Relaxed surfaces of SCAl2 (Pna21)

Miller indices refer to the conventional cell with roughly a = 6.0 Å, b = 7.3 Å, c = 5.6 Å. A slab's termination, or an adsorbate's site, needn't be the most stable one. Unless it was free, the lattice is the bulk crystal's, which may come from another functional.

A (110) slab (24 Al, 12 C and 12 S atoms), relaxed in r2SCAN with the first 16 atoms held:
48
Lattice="5.7279 0 0 0 9.2904 0 0 0 26.9304" pbc="T T F"
Al 2.371 1.769 11.544
S 5.716 1.44 11.565
S 2.853 8.738 11.944
Al 5.235 8.409 11.965
S 5.716 4.741 12.707
Al 2.371 4.667 13.029
C 2.853 2.782 13.13
Al 4.782 2.658 13.391
C 5.717 8.004 13.809
Al 1.918 7.726 13.888
Al 4.782 6.346 14.205
C 2.853 6.068 14.285
Al 1.918 2.123 14.702
C 5.717 1.999 14.963
Al 5.235 0.114 15.065
S 2.853 0.04 15.386
S 5.663 6.865 6.79
S 2.818 4.723 7.171
Al 2.182 6.949 7.261
Al 4.974 4.978 7.768
S 5.709 0.857 7.999
C 2.853 8.158 8.574
Al 2.16 0.665 8.684
Al 4.825 8.109 8.764
Al 1.93 3.816 9.23
C 5.718 4.093 9.246
Al 4.804 2.369 9.562
C 2.851 2.157 9.657
Al 1.932 7.479 10.204
C 5.716 7.389 10.349
Al 5.26 5.504 10.576
S 2.86 5.4 10.751
S 5.711 5.342 16.091
Al 2.371 5.631 16.138
S 2.836 3.351 16.518
Al 5.233 3.037 16.55
S 5.702 8.631 17.288
C 2.836 6.649 17.723
Al 2.311 8.514 17.721
Al 4.749 6.602 18.032
C 5.697 2.597 18.41
Al 4.648 1.007 18.598
Al 1.889 2.31 18.681
C 2.838 0.677 18.779
Al 1.852 5.75 19.132
Al 5.002 4.074 19.446
C 0.005 5.793 19.419
S 2.823 3.917 20.135

A (320) slab (48 Al, 24 C and 24 S atoms), relaxed in r2SCAN with the first 44 atoms held:
96
Lattice="5.7279 0 0 0 24.4118 0 0 0 24.481" pbc="T T F"
C 5.717 2.407 10.446
C 5.717 8.522 10.439
Al 5.235 18.391 10.449
S 2.853 0.403 10.493
C 2.853 6.531 10.543
Al 4.782 6.819 10.517
Al 1.918 8.234 10.465
C 2.853 12.645 10.536
S 5.716 14.649 10.489
S 2.853 18.718 10.49
S 5.716 20.746 10.492
Al 2.371 21.073 10.533
Al 4.782 12.475 10.77
Al 2.371 14.515 10.791
Al 5.235 9.662 11.936
Al 1.918 11.702 11.957
Al 5.235 3.104 12.194
S 2.853 3.432 12.234
S 5.716 5.459 12.237
S 2.853 9.528 12.238
C 5.717 11.532 12.19
Al 1.918 17.359 12.21
C 5.717 17.647 12.184
S 5.716 23.774 12.233
Al 2.371 5.787 12.277
C 2.853 15.656 12.287
Al 4.782 15.944 12.261
C 2.853 21.77 12.281
Al 4.782 21.6 12.514
Al 2.371 23.641 12.535
Al 5.235 18.787 13.68
Al 1.918 20.828 13.701
C 5.717 2.36 13.928
Al 5.235 12.229 13.938
C 5.717 20.657 13.935
C 2.853 0.369 14.032
Al 4.782 0.657 14.006
Al 1.918 2.072 13.954
C 2.853 6.484 14.025
S 5.716 8.487 13.978
S 2.853 12.557 13.979
S 5.716 14.584 13.981
Al 2.371 14.912 14.022
S 2.853 18.654 13.982
S 2.813 0.437 6.806
S 5.66 2.585 6.836
S 5.72 20.856 6.886
C 2.866 18.824 7.102
Al 4.977 0.532 7.43
Al 2.109 2.502 7.437
Al 4.688 18.847 7.447
Al 2.204 20.514 7.504
Al 1.957 17.77 8.371
S 2.824 9.534 8.482
S 5.684 11.687 8.542
S 5.691 5.586 8.64
S 2.783 15.507 8.6
C 0.004 17.703 8.651
Al 4.792 22.034 8.676
Al 1.913 23.521 8.679
C 5.705 23.807 8.726
C 2.846 3.519 8.845
C 2.841 21.848 8.772
Al 4.904 16.037 8.868
Al 4.823 3.455 9.047
Al 4.983 9.625 9.112
Al 2.14 11.602 9.143
Al 2.133 5.272 9.294
Al 5.246 0.524 10.29
Al 1.928 2.541 10.331
Al 4.756 6.369 14.422
Al 2.303 8.288 14.454
Al 5.069 3.643 15.241
Al 1.838 5.331 15.242
Al 2.077 23.725 15.386
C 0.018 5.326 15.62
Al 4.625 9.879 15.608
S 2.846 3.291 15.746
C 5.7 11.456 15.682
S 5.683 17.606 15.728
Al 5.275 21.401 15.719
C 2.834 9.487 15.758
C 2.836 15.58 15.78
S 2.848 21.693 15.8
S 5.652 23.815 15.83
Al 1.883 11.105 15.945
Al 4.745 15.495 16.121
Al 2.295 17.403 16.158
Al 5.01 12.736 16.975
Al 1.836 14.432 16.987
C 0 14.419 17.308
Al 4.595 19.102 17.37
Al 1.693 20.027 17.441
C 5.678 20.621 17.38
C 2.833 18.572 17.529
S 2.825 12.442 17.619
